Relaxed structures from a DFT study of SiH(CH3)2 adsorbed on W(110)

They can include metastable forms and reference structures, such as a clean host or a free molecule. Learned potentials proposed many of the starting structures, and made any amorphous part.

A slab (C2H7SiW64), relaxed in rev-vdW-DF2 with the first 32 atoms held:
74
Lattice="10.9878 0 0 -3.6626 10.3594 0 0 0 25" pbc="T T F"
W 0 0 6
W 2.747 0 6
W 5.494 0 6
W 8.241 0 6
W -0.916 2.59 6
W 1.831 2.59 6
W 4.578 2.59 6
W 7.325 2.59 6
W -1.831 5.18 6
W 0.916 5.18 6
W 3.663 5.18 6
W 6.41 5.18 6
W -2.747 7.769 6
W 0 7.769 6
W 2.747 7.769 6
W 5.494 7.769 6
W 0.916 1.295 8.243
W 3.663 1.295 8.243
W 6.41 1.295 8.243
W 9.156 1.295 8.243
W 0 3.885 8.243
W 2.747 3.885 8.243
W 5.494 3.885 8.243
W 8.241 3.885 8.243
W -0.916 6.475 8.243
W 1.831 6.475 8.243
W 4.578 6.475 8.243
W 7.325 6.475 8.243
W -1.831 9.064 8.243
W 0.916 9.064 8.243
W 3.663 9.064 8.243
W 6.41 9.064 8.243
W 2.741 0 10.49
W 8.236 0.006 10.492
W 10.983 0.002 10.492
W -0.917 2.592 10.492
W 1.827 2.593 10.487
W 4.58 2.583 10.489
W 7.312 2.593 10.497
W -1.813 5.193 10.463
W 0.92 5.178 10.486
W 3.672 5.172 10.496
W 6.42 5.184 10.487
W 0.005 7.777 10.494
W 2.749 7.764 10.484
W 5.492 7.771 10.486
W 8.238 7.772 10.492
W 1.831 10.354 10.486
W 3.633 1.286 12.635
W -0.925 6.459 12.647
W 3.67 9.036 12.643
W 0.905 9.055 12.646
W 0.904 1.294 12.662
W 6.394 1.257 12.707
W 9.169 1.302 12.671
W 0.007 3.877 12.664
W 2.735 3.883 12.666
W 5.452 3.915 12.735
W 8.276 3.897 12.659
W 1.83 6.469 12.656
W 4.574 6.487 12.664
W 7.321 6.484 12.65
W -1.835 9.059 12.667
W 6.404 9.074 12.662
H 5.401 3.862 14.593
H 6.186 0.494 14.739
Si 6.932 3.117 14.711
C 6.444 1.385 15.38
H 7.282 1.028 15.999
H 5.545 1.534 16.001
H 7.624 5.085 16.081
C 7.528 4.008 16.271
H 8.513 3.618 16.566
H 6.819 3.843 17.098

A slab (C2H7SiW64), relaxed in rev-vdW-DF2 with the first 32 atoms held:
74
Lattice="10.9878 0 0 -3.6626 10.3594 0 0 0 25" pbc="T T F"
W 0 0 6
W 2.747 0 6
W 5.494 0 6
W 8.241 0 6
W -0.916 2.59 6
W 1.831 2.59 6
W 4.578 2.59 6
W 7.325 2.59 6
W -1.831 5.18 6
W 0.916 5.18 6
W 3.663 5.18 6
W 6.41 5.18 6
W -2.747 7.769 6
W 0 7.769 6
W 2.747 7.769 6
W 5.494 7.769 6
W 0.916 1.295 8.243
W 3.663 1.295 8.243
W 6.41 1.295 8.243
W 9.156 1.295 8.243
W 0 3.885 8.243
W 2.747 3.885 8.243
W 5.494 3.885 8.243
W 8.241 3.885 8.243
W -0.916 6.475 8.243
W 1.831 6.475 8.243
W 4.578 6.475 8.243
W 7.325 6.475 8.243
W -1.831 9.064 8.243
W 0.916 9.064 8.243
W 3.663 9.064 8.243
W 6.41 9.064 8.243
W -0.001 0.002 10.486
W 2.742 0 10.493
W 5.496 0.004 10.493
W 1.828 2.592 10.491
W 4.573 2.592 10.491
W 7.318 2.573 10.466
W 10.063 2.597 10.494
W 0.915 5.182 10.491
W 3.663 5.181 10.486
W 6.423 5.174 10.502
W 9.15 5.189 10.484
W -2.741 7.769 10.5
W 0.016 7.783 10.466
W 2.75 7.769 10.485
W 5.505 7.763 10.492
W 4.58 10.354 10.484
W 6.407 1.291 12.64
W 5.471 3.877 12.645
W 4.562 6.468 12.642
W 0.905 9.043 12.648
W 6.406 9.093 12.649
W 0.916 1.301 12.664
W 3.659 1.289 12.664
W 9.164 1.285 12.656
W 0.026 3.882 12.664
W 2.745 3.881 12.664
W 8.239 3.855 12.705
W -0.894 6.495 12.668
W 1.827 6.465 12.664
W 7.305 6.508 12.74
W -1.836 9.08 12.665
W 3.663 9.056 12.654
H 8.233 3.88 14.558
Si 8.875 5.439 14.691
H 6.579 6.896 14.779
C 7.337 6.355 15.417
H -0.237 4.409 15.967
H 6.738 5.625 15.984
H 7.727 7.144 16.079
C -1.045 5.113 16.216
H -0.589 6.052 16.561
H -1.656 4.689 17.029

A slab (C2H7SiW64), relaxed in rev-vdW-DF2 with the first 32 atoms held:
74
Lattice="10.9878 0 0 -3.6626 10.3594 0 0 0 25" pbc="T T F"
W 0 0 6
W 2.747 0 6
W 5.494 0 6
W 8.241 0 6
W -0.916 2.59 6
W 1.831 2.59 6
W 4.578 2.59 6
W 7.325 2.59 6
W -1.831 5.18 6
W 0.916 5.18 6
W 3.663 5.18 6
W 6.41 5.18 6
W -2.747 7.769 6
W 0 7.769 6
W 2.747 7.769 6
W 5.494 7.769 6
W 0.916 1.295 8.243
W 3.663 1.295 8.243
W 6.41 1.295 8.243
W 9.156 1.295 8.243
W 0 3.885 8.243
W 2.747 3.885 8.243
W 5.494 3.885 8.243
W 8.241 3.885 8.243
W -0.916 6.475 8.243
W 1.831 6.475 8.243
W 4.578 6.475 8.243
W 7.325 6.475 8.243
W -1.831 9.064 8.243
W 0.916 9.064 8.243
W 3.663 9.064 8.243
W 6.41 9.064 8.243
W 0.003 0.013 10.474
W 2.751 0 10.491
W 5.494 -0.001 10.484
W 1.834 2.592 10.495
W 4.579 2.585 10.491
W 7.326 2.587 10.483
W 10.069 2.592 10.491
W 0.914 5.179 10.489
W 3.664 5.18 10.495
W 6.402 5.173 10.488
W 9.153 5.181 10.486
W -2.749 7.784 10.486
W -0.002 7.77 10.48
W 2.752 7.765 10.491
W 5.496 7.758 10.494
W 4.586 10.356 10.493
W 1.813 6.469 12.636
W -1.822 9.057 12.643
W 3.634 9.084 12.633
W 0.916 1.298 12.651
W 3.664 1.294 12.658
W 6.411 1.297 12.658
W 9.152 1.302 12.658
W -0.001 3.885 12.659
W 2.743 3.88 12.659
W 5.503 3.872 12.651
W 8.242 3.878 12.662
W 7.338 6.446 12.673
W -0.929 6.474 12.656
W 4.576 6.466 12.74
W 0.915 9.059 12.656
W 6.393 9.081 12.724
H 6.154 9.08 14.597
H 3.72 6.516 14.761
Si 6.254 7.428 14.78
C 4.528 6.925 15.437
H 4.05 7.797 15.912
H -2.648 7.801 16.091
H 4.68 6.126 16.18
C 7.366 7.339 16.305
H 7.535 6.288 16.584
H 6.896 7.857 17.156

A slab (C2H7SiW64), relaxed in rev-vdW-DF2 with the first 32 atoms held:
74
Lattice="10.9878 0 0 -3.6626 10.3594 0 0 0 25" pbc="T T F"
W 0 0 6
W 2.747 0 6
W 5.494 0 6
W 8.241 0 6
W -0.916 2.59 6
W 1.831 2.59 6
W 4.578 2.59 6
W 7.325 2.59 6
W -1.831 5.18 6
W 0.916 5.18 6
W 3.663 5.18 6
W 6.41 5.18 6
W -2.747 7.769 6
W 0 7.769 6
W 2.747 7.769 6
W 5.494 7.769 6
W 0.916 1.295 8.243
W 3.663 1.295 8.243
W 6.41 1.295 8.243
W 9.156 1.295 8.243
W 0 3.885 8.243
W 2.747 3.885 8.243
W 5.494 3.885 8.243
W 8.241 3.885 8.243
W -0.916 6.475 8.243
W 1.831 6.475 8.243
W 4.578 6.475 8.243
W 7.325 6.475 8.243
W -1.831 9.064 8.243
W 0.916 9.064 8.243
W 3.663 9.064 8.243
W 6.41 9.064 8.243
W 2.743 0.001 10.486
W 5.492 0 10.489
W 8.242 0 10.495
W 1.83 2.604 10.486
W 4.577 2.59 10.48
W 7.331 2.585 10.491
W 10.075 2.578 10.494
W -1.823 5.176 10.493
W 0.919 5.193 10.473
W 3.666 5.18 10.491
W 6.41 5.179 10.483
W -2.746 7.767 10.483
W -0.003 7.772 10.491
W 2.749 7.772 10.495
W 5.495 7.765 10.491
W 7.317 10.353 10.488
W 6.391 1.29 12.635
W 2.756 3.878 12.643
W 8.212 3.905 12.633
W 0.928 1.267 12.673
W 3.649 1.295 12.656
W 9.155 1.286 12.742
W -0.016 3.902 12.724
W 5.493 3.88 12.656
W -0.92 6.482 12.658
W 1.832 6.478 12.651
W 4.579 6.474 12.658
W 7.326 6.477 12.658
W -1.83 9.058 12.662
W 0.914 9.064 12.659
W 3.658 9.06 12.659
W 6.418 9.053 12.652
H -0.246 3.901 14.597
H 8.289 1.335 14.756
Si -0.159 2.246 14.777
C 9.097 1.751 15.428
H 8.622 2.631 15.891
H 1.927 2.59 16.094
H 9.249 0.962 16.181
C 0.945 2.145 16.307
H 1.094 1.092 16.59
H 0.48 2.675 17.154

A slab (C2H7SiW64), relaxed in rev-vdW-DF2 with the first 32 atoms held:
74
Lattice="10.9878 0 0 -3.6626 10.3594 0 0 0 25" pbc="T T F"
W 0 0 6
W 2.747 0 6
W 5.494 0 6
W 8.241 0 6
W -0.916 2.59 6
W 1.831 2.59 6
W 4.578 2.59 6
W 7.325 2.59 6
W -1.831 5.18 6
W 0.916 5.18 6
W 3.663 5.18 6
W 6.41 5.18 6
W -2.747 7.769 6
W 0 7.769 6
W 2.747 7.769 6
W 5.494 7.769 6
W 0.916 1.295 8.243
W 3.663 1.295 8.243
W 6.41 1.295 8.243
W 9.156 1.295 8.243
W 0 3.885 8.243
W 2.747 3.885 8.243
W 5.494 3.885 8.243
W 8.241 3.885 8.243
W -0.916 6.475 8.243
W 1.831 6.475 8.243
W 4.578 6.475 8.243
W 7.325 6.475 8.243
W -1.831 9.064 8.243
W 0.916 9.064 8.243
W 3.663 9.064 8.243
W 6.41 9.064 8.243
W -0.002 0.003 10.486
W 2.744 0.002 10.491
W -0.912 2.599 10.488
W 1.834 2.59 10.483
W 4.584 2.583 10.493
W 7.337 2.591 10.494
W -1.831 5.178 10.495
W 0.92 5.181 10.491
W 3.664 5.18 10.484
W 6.416 5.176 10.491
W -2.747 7.771 10.489
W -0.002 7.766 10.495
W 2.748 7.766 10.491
W 5.493 7.771 10.48
W 1.82 10.352 10.474
W 4.564 10.356 10.486
W 5.466 3.905 12.633
W 7.324 6.493 12.636
W 3.673 9.059 12.643
W 0.922 1.296 12.662
W 3.654 1.297 12.658
W 6.389 1.305 12.724
W 9.187 1.293 12.673
W 0.015 3.881 12.651
W 2.745 3.883 12.658
W 8.248 3.89 12.741
W -0.913 6.48 12.66
W 1.832 6.474 12.659
W 4.583 6.477 12.656
W -1.832 9.066 12.659
W 0.913 9.063 12.651
W 6.405 9.077 12.656
H 6.311 1.528 14.598
Si 7.9 1.988 14.78
H 7.909 4.681 14.759
C 7.795 3.784 15.437
H 6.812 3.942 15.909
H 4.602 10.259 16.091
H 8.597 3.911 16.181
C 8.361 0.973 16.305
H 9.404 1.178 16.589
H 7.708 1.236 17.152
